Relaxed surfaces of Hf4GaN2 (P63/mmc)

Miller indices refer to the conventional cell with roughly a = 3.2 Å, c = 24.3 Å. A slab's termination, or an adsorbate's site, needn't be the most stable one. Unless it was free, the lattice is the bulk crystal's, which may come from another functional.

A (10-15) slab (10 Ga, 40 Hf and 20 N atoms), relaxed in r2SCAN:
70
Lattice="3.2245 0 0 1.6122 27.7824 0 0 0 26.8851" pbc="T T F"
N 3.224 12.378 7.643
Hf 1.612 4.727 8.379
Hf 3.224 10.539 8.48
Ga 1.612 16.017 8.486
N 1.612 19.96 8.484
Hf 3.224 21.454 8.48
Hf 1.612 13.2 8.579
N 3.224 25.833 8.636
Hf 1.612 27.314 8.695
Hf 3.224 7.311 8.827
Hf 3.224 18.432 8.769
Ga 1.612 1.862 8.864
Hf 1.612 24.306 8.937
N 3.224 5.269 9.781
N 1.612 11.24 9.814
Ga 3.224 14.673 10.663
Hf 3.224 3.295 10.761
Hf 1.612 9.116 10.815
Hf 1.612 20.13 10.824
N 3.224 18.542 10.949
Hf 3.224 25.955 10.98
N 1.612 24.4 11.149
Hf 1.612 5.931 11.183
Hf 1.612 17.032 11.164
Ga 3.224 0.514 11.343
Hf 3.224 11.843 11.261
Hf 3.224 22.811 11.259
N 1.612 3.91 12.202
N 3.224 9.823 12.251
Hf 1.612 1.942 13.22
Hf 3.224 7.75 13.234
Ga 1.612 13.215 13.218
Hf 3.224 18.699 13.217
N 1.612 17.107 13.37
Hf 1.612 24.565 13.37
Hf 3.224 15.563 13.515
N 3.224 23.021 13.516
Hf 3.224 4.595 13.651
Hf 1.612 10.404 13.665
Hf 1.612 21.429 13.668
Ga 3.224 26.912 13.667
N 3.224 2.522 14.634
N 1.612 8.435 14.683
Ga 3.224 11.831 15.542
Hf 3.224 0.503 15.624
Hf 1.612 17.317 15.626
Hf 1.612 6.414 15.702
N 3.224 15.727 15.736
Hf 3.224 23.096 15.721
Hf 1.612 14.173 15.905
N 1.612 21.585 15.936
Hf 1.612 3.23 16.07
Hf 3.224 9.05 16.124
Hf 3.224 19.998 16.061
Ga 1.612 25.455 16.222
N 1.612 1.105 17.071
N 3.224 7.076 17.104
Hf 3.224 15.822 17.948
Ga 1.612 10.483 18.021
Hf 3.224 5.034 18.058
Hf 1.612 21.695 18.116
Hf 3.224 12.814 18.19
N 1.612 14.295 18.249
Hf 3.224 26.927 18.306
Hf 3.224 1.806 18.405
Hf 1.612 18.674 18.406
N 3.224 20.168 18.401
Ga 3.224 24.11 18.399
Hf 1.612 7.618 18.506
N 1.612 27.75 19.242

A (10-10) slab (8 Ga, 32 Hf and 16 N atoms), relaxed in r2SCAN:
56
Lattice="3.2245 0 0 0 24.0191 0 0 0 29.8932" pbc="T T F"
Ga 1.612 6.005 7.831
Hf 0 3.787 8.584
Hf 0 8.222 8.584
N 1.612 2.473 9.286
N 1.612 9.536 9.286
Hf 0 1.336 10.323
Ga 0 6.005 10.349
Hf 0 10.673 10.323
Hf 1.612 3.815 11.221
Hf 1.612 8.194 11.221
Hf 1.612 13.338 11.369
Hf 1.612 22.69 11.369
N 0 14.623 12.13
N 0 21.405 12.13
N 0 2.556 12.166
N 0 9.453 12.166
Ga 1.612 6.005 13.02
Hf 1.612 1.24 13.082
Hf 1.612 10.769 13.082
Hf 1.612 15.814 13.126
Hf 1.612 20.215 13.126
Hf 0 3.813 13.988
Hf 0 8.197 13.988
Ga 0 18.014 13.954
Hf 0 13.299 14.058
Hf 0 22.729 14.058
N 1.612 2.604 14.936
N 1.612 9.405 14.936
N 1.612 14.614 14.957
N 1.612 21.415 14.957
Hf 0 1.29 15.835
Hf 0 10.72 15.835
Ga 0 6.005 15.939
Hf 0 15.822 15.905
Hf 0 20.206 15.905
Hf 1.612 3.804 16.767
Hf 1.612 8.205 16.767
Hf 1.612 13.25 16.811
Hf 1.612 22.779 16.811
Ga 1.612 18.014 16.873
N 0 14.566 17.728
N 0 21.463 17.728
N 0 2.614 17.763
N 0 9.396 17.763
Hf 1.612 1.329 18.524
Hf 1.612 10.681 18.524
Hf 1.612 15.825 18.672
Hf 1.612 20.204 18.672
Ga 0 18.014 19.544
Hf 0 13.346 19.57
Hf 0 22.683 19.57
N 1.612 14.483 20.607
N 1.612 21.546 20.607
Hf 0 15.797 21.309
Hf 0 20.232 21.309
Ga 1.612 18.014 22.063

A (0001) slab (2 Ga, 8 Hf and 4 N atoms), relaxed in r2SCAN:
14
Lattice="3.2245 0 0 -1.6122 2.7925 0 0 0 36.4319" pbc="T T F"
Hf 0 1.862 7.52
N 0 0 8.785
Hf 1.612 0.931 10.006
Ga 0 1.862 12.206
Hf 1.612 0.931 14.393
N 0 0 15.632
Hf 0 1.862 16.921
Hf 1.612 0.931 19.511
N 0 0 20.8
Hf 0 1.862 22.039
Ga 1.612 0.931 24.226
Hf 0 1.862 26.426
N 0 0 27.647
Hf 1.612 0.931 28.912

A (10-18) slab (12 Ga, 48 Hf and 24 N atoms), relaxed in r2SCAN:
84
Lattice="3.2245 0 0 0 32.8021 0 0 0 26.8307" pbc="T T F"
Hf 1.612 10.664 7.524
Ga 1.612 13.54 7.75
N 1.612 25.063 7.834
Hf 0 23.505 7.881
Hf 0 26.522 8.175
Hf 1.612 3.311 8.332
N 1.612 8.757 8.263
Hf 0 15.939 8.494
N 1.612 17.5 8.516
Hf 1.612 6.639 8.649
N 1.612 1.283 8.812
Hf 0 18.995 8.762
Ga 1.612 28.793 8.912
Hf 1.612 32.019 9.141
Hf 0 9.091 9.648
Ga 0 11.922 9.636
Hf 1.612 21.608 9.822
N 0 23.194 9.98
N 0 6.886 10.122
Hf 1.612 24.785 10.167
Hf 0 1.551 10.282
Hf 0 4.662 10.602
Hf 1.612 14.114 10.577
N 0 32.135 10.611
N 0 15.657 10.655
Hf 1.612 17.227 10.839
Ga 0 27.057 10.943
Hf 0 29.938 11.019
Hf 1.612 7.16 11.673
Ga 1.612 10 11.849
Hf 0 19.744 11.817
N 1.612 21.339 12.035
Hf 0 22.898 12.146
N 1.612 5.015 12.201
Hf 1.612 32.375 12.216
Hf 0 12.238 12.599
N 1.612 30.166 12.593
Hf 1.612 2.826 12.669
N 1.612 13.765 12.763
Hf 0 15.357 12.91
Ga 1.612 25.122 12.999
Hf 1.612 27.996 13.088
Hf 0 5.278 13.743
Ga 0 8.151 13.831
Hf 1.612 17.917 13.921
N 0 19.509 14.067
N 0 3.108 14.238
Hf 1.612 21.036 14.231
Hf 0 30.447 14.162
Hf 0 0.899 14.615
N 0 28.259 14.629
Hf 1.612 10.376 14.685
N 0 11.934 14.796
Hf 1.612 13.53 15.013
Ga 0 23.274 14.982
Hf 0 26.114 15.157
Hf 1.612 3.336 15.812
Ga 1.612 6.217 15.888
Hf 0 16.047 15.992
N 1.612 1.139 16.22
N 1.612 17.616 16.176
Hf 1.612 28.612 16.228
Hf 0 19.159 16.254
Hf 1.612 31.722 16.549
Hf 0 8.489 16.664
N 1.612 26.388 16.709
N 1.612 10.08 16.851
Hf 0 11.666 17.009
Ga 1.612 21.352 17.195
Hf 1.612 24.183 17.183
Hf 0 1.254 17.689
Ga 0 4.481 17.918
N 0 31.99 18.018
Hf 1.612 14.279 18.069
Hf 0 26.635 18.181
N 0 15.774 18.315
Hf 1.612 17.335 18.337
Hf 0 29.962 18.499
N 0 24.517 18.567
Hf 1.612 6.752 18.655
Hf 1.612 9.768 18.95
N 0 8.211 18.997
Ga 0 19.734 19.081
Hf 0 22.609 19.307

A (10-16) slab (10 Ga, 40 Hf and 20 N atoms), relaxed in r2SCAN:
70
Lattice="3.2245 0 0 0 29.2855 0 0 0 25.8928" pbc="T T F"
N 1.612 0.353 7.619
N 0 14.886 7.592
Hf 0 1.846 7.742
Hf 1.612 7.137 7.816
Hf 0 28.105 7.895
Ga 1.612 4.182 8.134
Hf 0 12.986 8.293
Hf 0 9.707 8.415
Hf 1.612 15.647 8.58
Ga 1.612 18.505 8.681
N 1.612 22.487 9.076
N 0 7.606 9.239
Hf 0 20.936 9.211
Hf 0 23.992 9.189
N 1.612 13.586 9.669
Hf 1.612 0.428 9.958
N 0 28.155 10.041
Hf 0 5.56 10.086
Hf 1.612 26.592 10.089
Ga 0 2.75 10.441
Hf 1.612 11.385 10.519
Hf 1.612 8.165 10.679
Ga 0 16.963 10.752
Hf 0 14.077 11.155
Hf 1.612 19.29 11.434
N 0 20.822 11.389
Hf 1.612 22.423 11.424
N 1.612 6.081 11.567
N 0 11.989 12.002
Hf 0 24.973 12.242
Hf 0 28.172 12.243
N 1.612 26.604 12.29
Hf 1.612 4.03 12.431
Ga 1.612 1.204 12.698
Hf 0 9.854 12.841
Hf 0 6.651 13.052
Ga 1.612 15.3 13.195
Hf 1.612 12.474 13.462
Hf 0 17.618 13.65
N 1.612 19.186 13.602
Hf 0 20.817 13.651
N 0 4.515 13.891
N 1.612 10.423 14.326
Hf 1.612 23.367 14.469
N 0 24.968 14.504
Hf 1.612 26.5 14.459
Hf 0 2.427 14.738
Ga 0 28.827 15.14
Hf 1.612 8.339 15.214
Hf 1.612 5.119 15.374
Ga 0 13.755 15.452
Hf 0 10.944 15.807
Hf 1.612 19.198 15.804
Hf 1.612 16.076 15.934
N 0 17.635 15.852
N 1.612 2.918 16.224
N 0 8.898 16.654
Hf 0 21.798 16.704
Hf 0 24.854 16.682
N 1.612 23.303 16.817
Ga 1.612 27.284 17.212
Hf 1.612 0.857 17.313
Hf 0 6.798 17.478
Hf 0 3.519 17.6
Ga 1.612 12.323 17.759
Hf 0 17.685 17.998
Hf 1.612 9.368 18.077
Hf 0 14.658 18.151
N 0 1.618 18.301
N 1.612 16.151 18.274

A (1 0 -1 12) slab (14 Ga, 56 Hf and 28 N atoms), relaxed in r2SCAN:
98
Lattice="3.2245 0 0 0 41.2287 0 0 0 26.4542" pbc="T T F"
Hf 1.612 41.156 7.582
N 0 1.465 7.878
Hf 0 24.103 7.888
Ga 1.612 7.455 8.008
Hf 0 19.988 8.237
N 0 22.093 8.279
Hf 0 31.391 8.33
Hf 1.612 2.788 8.522
N 1.612 32.926 8.649
Ga 0 26.851 8.665
Hf 1.612 10.266 8.89
Hf 1.612 14.395 8.925
N 1.612 12.344 9.005
Hf 0 38.795 9.041
Hf 0 34.327 9.187
Ga 0 5.028 9.381
N 1.612 40.305 9.547
N 1.612 19.916 9.729
Hf 1.612 22.15 9.716
Hf 1.612 17.61 9.776
Hf 1.612 29.12 9.798
Hf 0 0.586 10.048
Ga 1.612 24.934 10.204
Hf 0 7.799 10.293
N 0 30.616 10.315
N 0 10.044 10.354
Hf 0 12.29 10.52
Hf 1.612 36.596 10.746
Hf 1.612 32.124 10.842
N 0 38.108 11.174
Ga 1.612 2.623 11.291
N 0 17.618 11.323
Hf 0 19.841 11.27
Hf 0 15.354 11.386
Hf 0 26.903 11.536
Hf 1.612 39.584 11.601
Hf 1.612 5.451 11.826
N 1.612 7.699 11.835
N 1.612 28.369 11.95
Hf 1.612 9.942 11.969
Ga 0 22.583 12.032
Hf 0 34.375 12.324
Hf 0 29.879 12.424
Ga 0 0.387 12.879
Hf 1.612 17.603 12.901
N 1.612 35.892 12.858
Hf 1.612 13.176 13.035
N 1.612 15.403 13.043
Hf 1.612 24.643 13.164
Hf 0 37.387 13.29
N 0 5.399 13.411
Hf 0 7.626 13.42
Hf 0 3.199 13.554
Ga 1.612 20.415 13.575
N 0 26.139 13.597
Hf 1.612 32.152 14.031
Hf 1.612 27.656 14.13
Ga 1.612 39.448 14.422
Hf 0 10.86 14.486
N 0 33.662 14.504
N 0 13.103 14.619
Hf 0 15.351 14.628
Hf 0 22.447 14.853
Hf 1.612 35.128 14.918
N 1.612 3.184 15.131
Hf 1.612 5.448 15.068
Hf 1.612 0.961 15.184
Ga 0 18.179 15.163
N 1.612 23.923 15.28
Hf 0 29.907 15.612
Hf 0 25.435 15.708
Hf 1.612 8.512 15.934
N 1.612 10.758 16.1
N 1.612 31.414 16.139
Hf 1.612 13.003 16.162
Ga 0 37.096 16.251
Hf 1.612 20.216 16.407
N 0 0.886 16.725
Hf 0 3.192 16.678
Hf 0 32.91 16.656
Hf 0 39.881 16.738
N 0 21.726 16.907
Ga 1.612 15.774 17.074
Hf 1.612 27.704 17.267
N 0 8.458 17.449
Hf 1.612 23.236 17.413
Hf 0 6.407 17.53
Hf 0 10.536 17.564
N 0 29.105 17.806
Ga 1.612 35.179 17.789
Hf 0 18.014 17.933
Hf 1.612 30.64 18.124
Hf 1.612 0.814 18.217
N 1.612 39.938 18.176
Ga 0 13.347 18.446
N 1.612 19.337 18.576
Hf 1.612 37.928 18.566
Hf 0 20.875 18.873

A (10-14) slab (10 Ga, 40 Hf and 20 N atoms), relaxed in r2SCAN with the first 26 atoms held:
70
Lattice="3.2245 0 0 0 26.4893 0 0 0 27.1903" pbc="T T F"
N 0 10.88 11.421
N 0 24.125 11.421
Hf 0 19.821 11.473
Hf 1.612 22.56 11.72
N 1.612 5.011 11.772
N 1.612 18.256 11.772
Ga 1.612 14.372 12.019
Hf 0 16.742 12.094
Hf 0 8.923 12.564
Hf 1.612 11.61 12.787
Hf 1.612 3.104 12.938
Hf 0 5.792 13.161
Hf 0 24.462 13.631
Ga 1.612 0.342 13.707
N 1.612 9.703 13.953
Hf 1.612 18.644 14.005
N 1.612 22.947 13.953
N 0 3.834 14.304
N 0 17.079 14.304
Hf 0 21.382 14.252
Ga 0 13.194 14.551
Hf 1.612 15.564 14.626
Hf 1.612 7.745 15.096
Hf 0 10.432 15.319
Hf 0 1.927 15.47
Hf 1.612 4.614 15.693
Hf 0 11.339 7.593
Hf 1.612 13.905 7.753
Hf 1.612 5.539 7.907
Hf 0 8.156 8.159
Ga 1.612 2.67 8.631
Hf 0 0.304 8.692
N 1.612 25.316 8.79
N 1.612 12.057 8.927
Hf 1.612 20.94 9.051
N 0 19.451 9.183
Hf 0 23.822 9.241
N 0 6.19 9.27
Ga 0 15.569 9.427
Hf 1.612 17.945 9.586
Hf 1.612 10.098 10.02
Hf 0 12.8 10.259
Hf 0 4.288 10.389
Hf 1.612 6.959 10.62
Hf 1.612 25.66 11.116
Ga 0 1.548 11.198
Hf 1.612 23.259 16.124
Ga 0 25.645 16.338
N 0 8.531 16.54
Hf 0 17.53 16.534
N 0 21.776 16.478
N 1.612 15.957 16.804
Hf 1.612 20.203 16.75
N 1.612 2.591 16.876
Ga 1.612 12.062 17.007
Hf 0 14.409 17.152
Hf 0 6.605 17.819
Hf 1.612 9.244 17.918
Hf 0 3.368 18.128
Hf 1.612 0.747 18.293
Hf 0 22.092 18.634
Ga 1.612 24.483 18.697
N 1.612 7.434 18.757
Hf 1.612 16.332 18.985
N 1.612 20.614 19.06
N 0 1.64 19.161
Hf 0 19.13 19.209
Ga 0 11.161 19.276
N 0 14.873 19.471
Hf 1.612 13.411 19.582

A (10-11) slab (8 Ga, 32 Hf and 16 N atoms), relaxed in r2SCAN:
56
Lattice="3.2245 0 0 1.6122 24.1809 0 0 0 28.4066" pbc="T T F"
Ga 1.612 5.758 7.782
Hf 3.224 3.479 8.283
N 1.612 2.098 8.835
Hf 3.224 7.877 8.775
Hf 3.224 13.178 9.539
Hf 3.224 0.854 9.742
N 1.612 9.024 9.656
Ga 3.224 5.504 10.304
N 1.612 14.322 10.352
Hf 3.224 22.271 10.502
Hf 3.224 10.218 10.736
Hf 1.612 3.232 10.902
N 1.612 20.915 11.127
Hf 1.612 7.586 11.427
Hf 3.224 15.337 11.523
N 3.224 1.867 11.698
Hf 3.224 19.633 11.998
Hf 1.612 12.69 12.091
Hf 1.612 0.461 12.472
N 3.224 8.759 12.454
Ga 1.612 17.379 12.631
Ga 1.612 5.2 12.957
N 3.224 13.875 13.18
Hf 1.612 22.03 13.186
Hf 1.612 9.9 13.539
Hf 3.224 2.909 13.644
N 3.224 20.635 13.945
Hf 3.224 7.283 14.147
Hf 1.612 14.963 14.26
N 1.612 1.611 14.462
Hf 1.612 19.337 14.762
Hf 3.224 12.346 14.868
Hf 3.224 0.216 15.221
N 1.612 8.371 15.227
Ga 3.224 17.046 15.449
Ga 3.224 4.867 15.775
Hf 3.224 21.785 15.934
N 1.612 13.487 15.953
Hf 3.224 9.556 16.316
Hf 1.612 2.613 16.409
N 1.612 20.379 16.708
Hf 1.612 6.909 16.884
Hf 3.224 14.66 16.979
N 3.224 1.331 17.28
Hf 3.224 19.014 17.505
Hf 1.612 12.028 17.67
Hf 3.224 24.156 17.904
N 3.224 7.924 18.055
Ga 1.612 16.742 18.103
Hf 1.612 21.392 18.665
N 3.224 13.222 18.751
Hf 1.612 9.068 18.867
Hf 1.612 14.369 19.631
N 3.224 20.148 19.572
Hf 1.612 18.767 20.124
Ga 3.224 16.488 20.625

A (1 0 -1 13) slab (14 Ga, 56 Hf and 28 N atoms), relaxed in r2SCAN:
98
Lattice="3.2245 0 0 1.6122 43.5288 0 0 0 25.683" pbc="T T F"
Hf 3.224 43.314 7.504
N 3.224 1.321 7.823
Hf 3.224 12.589 7.778
N 3.224 14.667 8.014
Hf 3.224 16.742 8.046
Hf 1.612 33.596 7.975
Ga 1.612 29.16 8.186
N 3.224 35.121 8.349
Ga 1.612 6.889 8.423
Hf 1.612 2.623 8.505
Hf 3.224 24.024 8.891
Hf 1.612 36.502 8.929
Hf 1.612 40.93 8.926
Hf 1.612 10.118 9.047
Hf 3.224 19.827 9.081
N 3.224 21.992 9.173
N 1.612 12.338 9.261
Hf 3.224 31.268 9.312
Ga 3.224 4.84 9.383
Hf 1.612 14.546 9.491
N 3.224 42.416 9.465
Ga 3.224 26.903 9.579
N 1.612 32.763 9.931
Hf 3.224 0.384 9.966
Hf 3.224 7.694 10.479
Hf 3.224 34.245 10.512
N 3.224 9.918 10.603
Hf 1.612 17.486 10.575
N 1.612 19.74 10.585
Hf 1.612 21.979 10.58
Hf 3.224 38.702 10.582
Hf 3.224 12.139 10.821
Hf 1.612 28.979 10.984
N 1.612 40.194 11.058
Ga 1.612 24.695 11.248
Ga 1.612 2.39 11.267
N 3.224 30.44 11.453
Hf 3.224 41.642 11.51
Hf 1.612 5.26 11.838
N 1.612 7.525 12.045
Hf 1.612 31.933 11.992
Hf 3.224 15.222 12.12
Hf 1.612 36.436 12.072
Hf 1.612 9.771 12.209
N 3.224 17.461 12.238
Hf 3.224 19.655 12.159
Hf 3.224 26.692 12.52
N 3.224 37.93 12.658
Ga 3.224 0.147 12.77
Ga 3.224 22.422 12.913
N 1.612 28.168 13.025
Hf 1.612 39.405 13.163
N 3.224 5.108 13.445
Hf 3.224 2.914 13.524
Hf 1.612 12.798 13.474
Hf 3.224 7.347 13.563
N 1.612 15.044 13.638
Hf 3.224 29.662 13.611
Hf 3.224 34.165 13.691
Hf 1.612 17.309 13.845
Hf 1.612 24.456 14.173
N 1.612 35.658 14.23
Ga 1.612 20.18 14.416
Ga 3.224 41.403 14.435
N 3.224 25.904 14.625
Hf 3.224 37.119 14.699
Hf 3.224 10.43 14.862
Hf 1.612 0.59 15.103
N 1.612 2.829 15.098
Hf 1.612 5.084 15.108
N 3.224 12.652 15.08
Hf 1.612 27.395 15.101
Hf 3.224 14.875 15.204
Hf 1.612 31.853 15.171
Hf 3.224 22.185 15.717
N 3.224 33.335 15.752
Ga 1.612 39.195 16.104
Hf 1.612 8.023 16.192
N 1.612 23.682 16.218
Ga 3.224 17.729 16.3
N 1.612 10.231 16.422
Hf 1.612 34.83 16.371
N 3.224 0.577 16.51
Hf 3.224 2.742 16.602
Hf 1.612 12.451 16.636
Hf 3.224 25.167 16.757
Hf 3.224 29.596 16.754
Hf 1.612 42.074 16.792
Hf 1.612 19.946 17.178
Ga 1.612 15.68 17.26
N 1.612 30.977 17.334
Ga 3.224 36.938 17.497
Hf 3.224 5.827 17.638
N 3.224 7.903 17.669
Hf 3.224 32.502 17.708
Hf 3.224 9.98 17.905
N 3.224 21.248 17.86
Hf 1.612 22.784 18.179

A (20-21) slab (16 Ga, 64 Hf and 32 N atoms), relaxed in r2SCAN:
112
Lattice="3.2245 0 0 1.6122 48.1193 0 0 0 30.565" pbc="T T F"
Ga 1.612 5.887 7.856
Hf 3.224 3.635 8.5
Hf 3.224 8.061 8.727
N 1.612 2.288 9.135
Ga 1.612 29.867 9.15
N 1.612 9.336 9.499
Hf 3.224 27.614 9.762
Hf 3.224 32.037 10.031
Hf 3.224 1.101 10.114
Ga 3.224 5.757 10.373
N 1.612 26.261 10.383
Hf 3.224 37.381 10.521
Hf 3.224 10.415 10.595
N 1.612 33.232 10.848
Hf 3.224 46.511 11.021
Hf 1.612 3.528 11.137
N 1.612 38.564 11.275
Hf 1.612 7.895 11.361
Hf 3.224 25.065 11.352
Ga 3.224 29.743 11.677
N 1.612 45.19 11.715
Hf 1.612 13.017 11.778
Hf 3.224 34.479 11.866
N 3.224 2.226 12.017
Hf 1.612 22.341 12.257
N 3.224 9.099 12.371
Hf 1.612 27.501 12.388
Hf 3.224 39.638 12.393
N 3.224 14.259 12.605
Hf 1.612 31.886 12.692
Hf 3.224 43.956 12.65
Hf 1.612 0.867 12.865
N 3.224 21.017 12.948
Ga 1.612 5.618 13.042
Hf 1.612 37.019 13.092
N 3.224 26.176 13.253
Hf 1.612 10.364 13.355
Ga 1.612 41.736 13.399
Hf 1.612 15.394 13.662
N 3.224 33.111 13.656
Hf 1.612 46.415 13.711
Hf 3.224 3.385 13.904
Hf 1.612 19.776 13.882
Hf 3.224 7.75 14.127
Hf 1.612 24.81 14.099
N 3.224 38.26 14.121
Ga 1.612 29.577 14.339
Hf 3.224 12.836 14.462
N 3.224 45.059 14.541
Ga 3.224 17.542 14.601
Hf 1.612 34.307 14.681
N 1.612 2.129 14.789
Hf 3.224 22.235 14.946
N 1.612 8.905 15.136
Hf 3.224 27.32 15.14
Hf 1.612 39.402 15.144
N 1.612 14.101 15.429
Hf 3.224 31.724 15.421
Hf 1.612 43.806 15.425
Hf 3.224 0.771 15.619
N 1.612 20.877 15.776
Hf 3.224 36.818 15.884
Ga 3.224 5.464 15.964
N 1.612 26.066 16.024
Hf 3.224 10.17 16.103
Ga 3.224 41.549 16.226
Hf 3.224 15.257 16.438
N 1.612 32.866 16.444
Hf 3.224 46.315 16.466
Hf 1.612 3.23 16.683
Hf 3.224 19.622 16.661
Hf 1.612 7.612 16.903
Hf 3.224 24.711 16.854
N 1.612 38.014 16.909
Hf 1.612 12.642 17.21
Ga 3.224 29.39 17.166
N 1.612 44.95 17.312
Ga 1.612 17.389 17.523
Hf 3.224 34.106 17.473
N 3.224 1.99 17.617
Hf 1.612 22.14 17.7
Hf 1.612 27.17 17.915
Hf 3.224 39.24 17.873
N 3.224 8.747 17.96
N 3.224 13.907 18.194
Hf 1.612 31.488 18.172
Hf 3.224 43.625 18.177
Hf 1.612 0.665 18.308
N 3.224 20.78 18.548
Hf 1.612 36.646 18.699
Hf 1.612 9.989 18.787
N 3.224 25.935 18.85
Ga 1.612 41.382 18.888
Hf 1.612 15.112 19.204
Hf 1.612 46.06 19.213
N 3.224 32.561 19.29
Hf 1.612 19.478 19.428
Hf 1.612 24.615 19.544
N 3.224 37.893 19.717
Hf 3.224 12.591 19.97
Hf 1.612 33.744 20.044
Ga 3.224 17.25 20.192
N 3.224 44.865 20.182
Hf 3.224 21.905 20.451
Hf 1.612 39.088 20.534
Hf 1.612 43.512 20.803
N 1.612 13.671 21.066
N 1.612 20.718 21.43
Ga 3.224 41.258 21.415
Hf 3.224 14.946 21.838
Hf 3.224 19.371 22.065
Ga 1.612 17.119 22.709

A (10-17) slab (10 Ga, 40 Hf and 20 N atoms), relaxed in r2SCAN:
70
Lattice="3.2245 0 0 1.6122 30.9679 0 0 0 27.0841" pbc="T T F"
N 3.224 1.918 7.701
Hf 1.612 0.369 7.834
Hf 1.612 3.376 7.953
Hf 3.224 8.578 8.343
Ga 3.224 5.67 8.42
N 1.612 16.314 8.67
Hf 1.612 11.082 9.141
Hf 1.612 14.369 9.231
Hf 3.224 17.002 9.711
N 1.612 8.916 9.803
Hf 1.612 29.477 9.878
N 1.612 0.105 9.966
Hf 3.224 1.68 10.022
Ga 3.224 19.851 10.004
Hf 1.612 6.817 10.499
N 3.224 14.869 10.645
Ga 1.612 3.965 10.707
Hf 1.612 22.239 10.703
N 3.224 23.783 10.723
Hf 1.612 25.3 10.943
Hf 3.224 9.38 11.284
Hf 3.224 12.61 11.337
N 3.224 7.232 12.013
Ga 1.612 18.163 11.97
Hf 3.224 27.809 12.021
N 1.612 29.412 12.089
Hf 1.612 15.257 12.159
Hf 3.224 30.944 12.161
Hf 3.224 5.135 12.749
Ga 3.224 2.276 12.805
Hf 3.224 20.428 12.818
N 1.612 21.98 12.835
N 1.612 13.114 12.856
Hf 3.224 23.573 13.053
Hf 1.612 7.709 13.542
Hf 1.612 10.921 13.542
Hf 1.612 26.025 14.031
N 1.612 5.515 14.228
N 3.224 27.617 14.249
Hf 3.224 13.494 14.336
Ga 3.224 16.353 14.279
Hf 1.612 29.17 14.266
Hf 1.612 3.372 14.925
Hf 1.612 18.654 14.923
N 3.224 20.185 14.995
Ga 1.612 0.467 15.114
N 3.224 11.397 15.071
Hf 1.612 21.788 15.064
Hf 3.224 6.02 15.747
Hf 3.224 9.25 15.8
Hf 3.224 24.297 16.141
N 3.224 3.76 16.439
Ga 1.612 14.665 16.377
N 1.612 25.815 16.361
Hf 3.224 27.359 16.381
Hf 1.612 11.812 16.585
Hf 3.224 16.949 17.063
N 1.612 18.524 17.118
Ga 1.612 29.746 17.08
Hf 3.224 20.121 17.206
N 1.612 9.713 17.281
Hf 3.224 1.627 17.373
Hf 1.612 4.261 17.853
Hf 1.612 7.547 17.943
N 1.612 2.315 18.415
Hf 3.224 10.051 18.741
Ga 3.224 12.96 18.664
Hf 1.612 15.253 19.131
Hf 1.612 18.261 19.251
N 3.224 16.711 19.383

A (10-19) slab (12 Ga, 48 Hf and 24 N atoms), relaxed in r2SCAN with the first 30 atoms held:
84
Lattice="3.2245 0 0 1.6122 34.7641 0 0 0 26.4135" pbc="T T F"
Hf 1.612 6.328 11.196
Hf 3.224 30.947 11.359
Hf 3.224 23.374 11.518
N 1.612 32.514 11.651
N 1.612 24.902 11.769
Hf 3.224 34.042 11.902
Hf 3.224 26.468 12.061
Hf 3.224 16.323 12.224
Hf 3.224 8.75 12.382
Ga 3.224 19.176 12.514
N 3.224 14.122 12.615
N 3.224 6.51 12.734
Ga 3.224 1.457 12.835
Hf 3.224 11.883 12.967
Hf 3.224 4.31 13.125
Hf 1.612 28.929 13.288
Hf 1.612 21.355 13.447
N 3.224 30.495 13.58
N 3.224 22.883 13.698
Hf 1.612 32.023 13.831
Hf 1.612 24.449 13.99
Hf 1.612 14.304 14.153
Hf 1.612 6.731 14.312
Ga 1.612 17.157 14.443
N 1.612 12.104 14.545
N 1.612 4.492 14.663
Ga 3.224 34.202 14.765
Hf 1.612 9.864 14.896
Hf 1.612 2.291 15.055
Hf 3.224 26.91 15.217
Hf 1.612 0.127 7.65
N 3.224 1.685 7.698
Hf 3.224 27.431 7.797
N 1.612 28.998 7.906
Hf 1.612 3.12 8.112
Hf 3.224 30.455 8.244
Hf 3.224 20.064 8.297
Hf 3.224 12.626 8.669
Ga 3.224 22.918 8.707
N 3.224 18.099 8.888
Ga 3.224 5.33 8.996
N 3.224 10.561 9.036
Hf 3.224 15.952 9.166
Hf 3.224 8.471 9.313
Hf 1.612 25.37 9.545
Hf 1.612 32.926 9.485
N 3.224 34.485 9.75
N 3.224 26.925 9.867
Hf 3.224 1.28 10.006
Hf 1.612 28.494 10.19
Hf 1.612 18.349 10.285
Hf 1.612 10.769 10.501
Ga 1.612 21.183 10.503
N 1.612 16.12 10.649
N 1.612 8.54 10.789
Ga 1.612 3.491 10.918
Hf 1.612 13.867 11.006
Hf 3.224 19.364 15.354
N 1.612 28.467 15.516
N 1.612 20.926 15.598
Hf 3.224 30.003 15.721
Hf 3.224 22.479 15.868
Hf 3.224 12.288 16.104
Hf 3.224 4.732 16.271
N 3.224 10.063 16.488
Ga 3.224 15.19 16.511
N 3.224 2.475 16.625
Hf 3.224 7.828 16.786
Ga 1.612 32.163 16.786
Hf 3.224 0.242 16.981
Hf 1.612 24.983 17.138
Hf 1.612 17.5 17.215
N 3.224 26.46 17.509
Hf 1.612 28.014 17.65
N 3.224 18.922 17.653
Hf 1.612 20.484 17.698
Hf 1.612 10.116 17.965
Hf 1.612 2.634 18.105
N 1.612 8.016 18.243
Ga 1.612 12.994 18.306
N 1.612 0.487 18.381
Hf 1.612 5.961 18.617
Ga 3.224 30.397 18.567
Hf 3.224 33.287 18.978
